Relaxed structures from a DFT study of SiCl(CH3)3 adsorbed on Ru(0001)

They can include metastable forms and reference structures, such as a clean host or a free molecule. Learned potentials proposed many of the starting structures, and made any amorphous part.

A slab (C3ClH9Ru64Si), relaxed in rev-vdW-DF2 with the first 32 atoms held:
78
Lattice="10.8425 0 0 -5.4212 9.3898 0 0 0 25" pbc="T T F"
Ru 0 1.565 6
Ru 2.711 1.565 6
Ru 5.421 1.565 6
Ru 8.132 1.565 6
Ru -1.355 3.912 6
Ru 1.355 3.912 6
Ru 4.066 3.912 6
Ru 6.777 3.912 6
Ru -2.711 6.26 6
Ru 0 6.26 6
Ru 2.711 6.26 6
Ru 5.421 6.26 6
Ru -4.066 8.607 6
Ru -1.355 8.607 6
Ru 1.355 8.607 6
Ru 4.066 8.607 6
Ru 1.355 0.783 8.138
Ru 4.066 0.783 8.138
Ru 6.777 0.783 8.138
Ru 9.487 0.783 8.138
Ru 0 3.13 8.138
Ru 2.711 3.13 8.138
Ru 5.421 3.13 8.138
Ru 8.132 3.13 8.138
Ru -1.355 5.477 8.138
Ru 1.355 5.477 8.138
Ru 4.066 5.477 8.138
Ru 6.777 5.477 8.138
Ru -2.711 7.825 8.138
Ru 0 7.825 8.138
Ru 2.711 7.825 8.138
Ru 5.421 7.825 8.138
Ru 0.007 1.561 10.265
Ru 2.716 1.562 10.275
Ru 5.426 1.561 10.264
Ru 8.139 1.56 10.267
Ru -1.348 3.908 10.27
Ru 1.362 3.908 10.275
Ru 4.072 3.908 10.271
Ru 6.781 3.907 10.272
Ru -2.703 6.256 10.265
Ru 0.01 6.255 10.271
Ru 2.717 6.254 10.264
Ru 5.426 6.255 10.272
Ru -4.059 8.604 10.27
Ru -1.349 8.607 10.271
Ru 1.364 8.604 10.268
Ru 4.071 8.605 10.266
Ru 1.345 0.76 12.331
Ru 4.08 0.756 12.327
Ru 6.776 0.783 12.334
Ru 9.491 0.781 12.334
Ru -0.02 3.127 12.329
Ru 5.452 3.131 12.326
Ru 8.133 3.124 12.332
Ru -1.351 5.477 12.33
Ru 1.344 5.497 12.326
Ru 4.086 5.5 12.326
Ru 6.779 5.475 12.332
Ru -2.705 7.823 12.33
Ru 0.006 7.826 12.334
Ru 2.713 7.819 12.334
Ru 5.42 7.825 12.331
Ru 2.707 3.125 12.382
Cl 3.036 3.304 14.905
H 1.101 0.408 14.983
H -0.441 3.101 14.981
H 2.517 0.178 16.042
C 1.521 0.641 15.978
C -0.029 3.344 15.977
H 0.076 4.437 16.041
Si 1.587 2.474 16.279
H 0.864 0.164 16.726
H -0.772 3.018 16.724
C 2.341 2.907 17.931
H 3.334 2.449 18.047
H 2.446 3.995 18.048
H 1.696 2.536 18.743

A slab (C3ClH9Ru64Si), relaxed in rev-vdW-DF2 with the first 32 atoms held:
78
Lattice="10.8425 0 0 -5.4212 9.3898 0 0 0 25" pbc="T T F"
Ru 0 1.565 6
Ru 2.711 1.565 6
Ru 5.421 1.565 6
Ru 8.132 1.565 6
Ru -1.355 3.912 6
Ru 1.355 3.912 6
Ru 4.066 3.912 6
Ru 6.777 3.912 6
Ru -2.711 6.26 6
Ru 0 6.26 6
Ru 2.711 6.26 6
Ru 5.421 6.26 6
Ru -4.066 8.607 6
Ru -1.355 8.607 6
Ru 1.355 8.607 6
Ru 4.066 8.607 6
Ru 1.355 0.783 8.138
Ru 4.066 0.783 8.138
Ru 6.777 0.783 8.138
Ru 9.487 0.783 8.138
Ru 0 3.13 8.138
Ru 2.711 3.13 8.138
Ru 5.421 3.13 8.138
Ru 8.132 3.13 8.138
Ru -1.355 5.477 8.138
Ru 1.355 5.477 8.138
Ru 4.066 5.477 8.138
Ru 6.777 5.477 8.138
Ru -2.711 7.825 8.138
Ru 0 7.825 8.138
Ru 2.711 7.825 8.138
Ru 5.421 7.825 8.138
Ru 0.007 1.561 10.265
Ru 2.717 1.56 10.27
Ru 5.428 1.561 10.265
Ru 8.14 1.561 10.27
Ru -1.347 3.909 10.268
Ru 1.36 3.909 10.266
Ru 4.073 3.911 10.272
Ru 6.783 3.912 10.272
Ru -2.705 6.258 10.264
Ru 0.007 6.254 10.268
Ru 2.719 6.257 10.264
Ru 5.428 6.257 10.272
Ru -4.06 8.604 10.276
Ru -1.352 8.602 10.271
Ru 1.365 8.602 10.271
Ru 4.073 8.604 10.275
Ru 1.37 0.803 12.331
Ru 4.07 0.778 12.33
Ru 6.779 0.779 12.33
Ru 9.48 0.801 12.329
Ru 0.002 3.128 12.333
Ru 2.711 3.132 12.331
Ru 5.425 3.13 12.332
Ru 8.138 3.131 12.332
Ru 4.056 5.449 12.327
Ru 6.791 5.449 12.326
Ru -1.356 5.477 12.333
Ru 1.362 5.478 12.334
Ru -2.68 7.827 12.327
Ru 0.003 7.82 12.334
Ru 2.688 7.825 12.326
Ru 5.424 7.831 12.382
Cl 5.462 7.46 14.907
H 9.136 1.075 15.005
H 1.397 1.278 14.972
H 2.381 0.226 16.024
C 9.177 0.602 16.003
C 1.445 0.801 15.968
H 2.904 9.301 16.083
Si 5.376 9.125 16.284
H 9.05 1.405 16.749
H 1.487 1.613 16.713
C 5.452 8.255 17.935
H 6.386 7.684 18.04
H 4.607 7.564 18.061
H 5.412 8.997 18.748

A slab (C3ClH9Ru64Si), relaxed in rev-vdW-DF2 with the first 32 atoms held:
78
Lattice="10.8425 0 0 -5.4212 9.3898 0 0 0 25" pbc="T T F"
Ru 0 1.565 6
Ru 2.711 1.565 6
Ru 5.421 1.565 6
Ru 8.132 1.565 6
Ru -1.355 3.912 6
Ru 1.355 3.912 6
Ru 4.066 3.912 6
Ru 6.777 3.912 6
Ru -2.711 6.26 6
Ru 0 6.26 6
Ru 2.711 6.26 6
Ru 5.421 6.26 6
Ru -4.066 8.607 6
Ru -1.355 8.607 6
Ru 1.355 8.607 6
Ru 4.066 8.607 6
Ru 1.355 0.783 8.138
Ru 4.066 0.783 8.138
Ru 6.777 0.783 8.138
Ru 9.487 0.783 8.138
Ru 0 3.13 8.138
Ru 2.711 3.13 8.138
Ru 5.421 3.13 8.138
Ru 8.132 3.13 8.138
Ru -1.355 5.477 8.138
Ru 1.355 5.477 8.138
Ru 4.066 5.477 8.138
Ru 6.777 5.477 8.138
Ru -2.711 7.825 8.138
Ru 0 7.825 8.138
Ru 2.711 7.825 8.138
Ru 5.421 7.825 8.138
Ru 0.006 1.56 10.27
Ru 2.718 1.561 10.265
Ru 5.429 1.561 10.27
Ru 8.139 1.561 10.265
Ru -1.35 3.909 10.266
Ru 1.362 3.911 10.272
Ru 4.073 3.912 10.272
Ru 6.785 3.909 10.267
Ru -2.704 6.254 10.268
Ru 0.008 6.257 10.264
Ru 2.717 6.257 10.272
Ru 5.427 6.258 10.264
Ru -4.062 8.602 10.271
Ru -1.346 8.602 10.271
Ru 1.363 8.604 10.275
Ru 4.072 8.604 10.275
Ru 1.36 0.779 12.33
Ru 4.068 0.779 12.33
Ru 6.77 0.801 12.329
Ru 9.502 0.803 12.331
Ru 0 3.131 12.331
Ru 2.714 3.13 12.332
Ru 5.427 3.132 12.332
Ru 8.135 3.128 12.334
Ru 1.346 5.449 12.327
Ru 4.08 5.45 12.326
Ru -1.349 5.478 12.334
Ru 6.776 5.477 12.334
Ru -2.708 7.82 12.334
Ru -0.023 7.825 12.326
Ru 5.451 7.826 12.327
Ru 2.714 7.831 12.383
Cl 2.726 7.459 14.907
H 6.573 1.174 14.988
H 9.682 1.194 14.983
H 10.59 0.09 16.048
C 6.573 0.697 15.985
C 9.69 0.718 15.98
H 5.682 0.057 16.053
Si 2.717 9.128 16.282
H 6.484 1.504 16.73
H 9.77 1.526 16.726
C 2.725 8.258 17.934
H 3.621 7.631 18.049
H 1.838 7.62 18.053
H 2.722 9.003 18.746

A slab (C3ClH9Ru64Si), relaxed in rev-vdW-DF2 with the first 32 atoms held:
78
Lattice="10.8425 0 0 -5.4212 9.3898 0 0 0 25" pbc="T T F"
Ru 0 1.565 6
Ru 2.711 1.565 6
Ru 5.421 1.565 6
Ru 8.132 1.565 6
Ru -1.355 3.912 6
Ru 1.355 3.912 6
Ru 4.066 3.912 6
Ru 6.777 3.912 6
Ru -2.711 6.26 6
Ru 0 6.26 6
Ru 2.711 6.26 6
Ru 5.421 6.26 6
Ru -4.066 8.607 6
Ru -1.355 8.607 6
Ru 1.355 8.607 6
Ru 4.066 8.607 6
Ru 1.355 0.783 8.138
Ru 4.066 0.783 8.138
Ru 6.777 0.783 8.138
Ru 9.487 0.783 8.138
Ru 0 3.13 8.138
Ru 2.711 3.13 8.138
Ru 5.421 3.13 8.138
Ru 8.132 3.13 8.138
Ru -1.355 5.477 8.138
Ru 1.355 5.477 8.138
Ru 4.066 5.477 8.138
Ru 6.777 5.477 8.138
Ru -2.711 7.825 8.138
Ru 0 7.825 8.138
Ru 2.711 7.825 8.138
Ru 5.421 7.825 8.138
Ru 0.006 1.561 10.271
Ru 2.717 1.561 10.269
Ru 5.428 1.56 10.27
Ru 8.138 1.561 10.269
Ru -1.347 3.907 10.269
Ru 1.361 3.908 10.268
Ru 4.072 3.909 10.27
Ru 6.784 3.909 10.27
Ru -2.704 6.257 10.268
Ru 0.007 6.256 10.268
Ru 2.718 6.257 10.268
Ru 5.428 6.256 10.269
Ru -4.059 8.604 10.271
Ru -1.35 8.603 10.269
Ru 1.364 8.603 10.268
Ru 4.073 8.604 10.271
Ru 1.362 0.783 12.339
Ru 4.072 0.78 12.331
Ru 6.774 0.78 12.331
Ru 9.486 0.783 12.338
Ru 0.002 3.135 12.331
Ru 2.715 3.133 12.331
Ru 5.424 3.128 12.333
Ru 8.134 3.133 12.331
Ru -1.353 5.476 12.333
Ru 1.358 5.476 12.333
Ru 4.065 5.473 12.331
Ru 6.782 5.473 12.331
Ru -2.702 7.821 12.331
Ru 0.003 7.824 12.333
Ru 2.708 7.819 12.331
Ru 5.424 7.819 12.339
H 5.512 7.59 14.844
H 9.229 0.833 14.862
H 1.517 0.996 14.857
C 9.257 0.81 15.972
C 1.494 0.972 15.968
C 5.516 7.614 15.956
H 8.369 0.255 16.309
H 2.436 0.516 16.306
H 9.177 1.849 16.324
H 1.462 2.015 16.316
H 4.654 7.022 16.298
H 6.439 7.118 16.289
Si -5.419 9.389 16.536
Cl 5.427 9.376 18.624

A slab (C3ClH9Ru64Si), relaxed in rev-vdW-DF2 with the first 32 atoms held:
78
Lattice="10.8425 0 0 -5.4212 9.3898 0 0 0 25" pbc="T T F"
Ru 0 1.565 6
Ru 2.711 1.565 6
Ru 5.421 1.565 6
Ru 8.132 1.565 6
Ru -1.355 3.912 6
Ru 1.355 3.912 6
Ru 4.066 3.912 6
Ru 6.777 3.912 6
Ru -2.711 6.26 6
Ru 0 6.26 6
Ru 2.711 6.26 6
Ru 5.421 6.26 6
Ru -4.066 8.607 6
Ru -1.355 8.607 6
Ru 1.355 8.607 6
Ru 4.066 8.607 6
Ru 1.355 0.783 8.138
Ru 4.066 0.783 8.138
Ru 6.777 0.783 8.138
Ru 9.487 0.783 8.138
Ru 0 3.13 8.138
Ru 2.711 3.13 8.138
Ru 5.421 3.13 8.138
Ru 8.132 3.13 8.138
Ru -1.355 5.477 8.138
Ru 1.355 5.477 8.138
Ru 4.066 5.477 8.138
Ru 6.777 5.477 8.138
Ru -2.711 7.825 8.138
Ru 0 7.825 8.138
Ru 2.711 7.825 8.138
Ru 5.421 7.825 8.138
Ru 0.007 1.563 10.27
Ru 2.717 1.564 10.269
Ru 5.429 1.562 10.267
Ru 8.137 1.562 10.266
Ru -1.347 3.91 10.264
Ru 1.362 3.908 10.274
Ru 4.072 3.91 10.264
Ru 6.783 3.907 10.27
Ru -2.702 6.254 10.272
Ru 0.007 6.255 10.275
Ru 2.717 6.255 10.274
Ru 5.425 6.255 10.271
Ru -4.059 8.603 10.265
Ru -1.346 8.603 10.272
Ru 1.363 8.602 10.264
Ru 4.071 8.603 10.272
Ru 1.358 0.78 12.33
Ru 4.072 0.783 12.332
Ru 6.779 0.778 12.334
Ru 9.488 0.783 12.331
Ru -0.009 3.107 12.329
Ru 2.724 3.109 12.329
Ru 5.423 3.13 12.333
Ru 8.136 3.13 12.333
Ru -1.378 5.477 12.328
Ru 4.095 5.478 12.328
Ru 6.779 5.471 12.334
Ru -2.705 7.823 12.331
Ru -0.014 7.846 12.325
Ru 2.732 7.847 12.326
Ru 5.423 7.823 12.332
Ru 1.358 5.475 12.383
Cl 1.378 5.833 14.913
H 2.841 2.673 14.976
H -0.264 2.768 14.997
C 2.868 3.149 15.973
C -0.246 3.24 15.996
H 3.784 3.756 16.034
H -1.123 3.899 16.073
Si 1.341 4.163 16.285
H 2.935 2.338 16.717
H -0.348 2.431 16.739
C 1.38 5.03 17.939
H 2.291 5.635 18.049
H 0.509 5.689 18.064
H 1.364 4.285 18.75
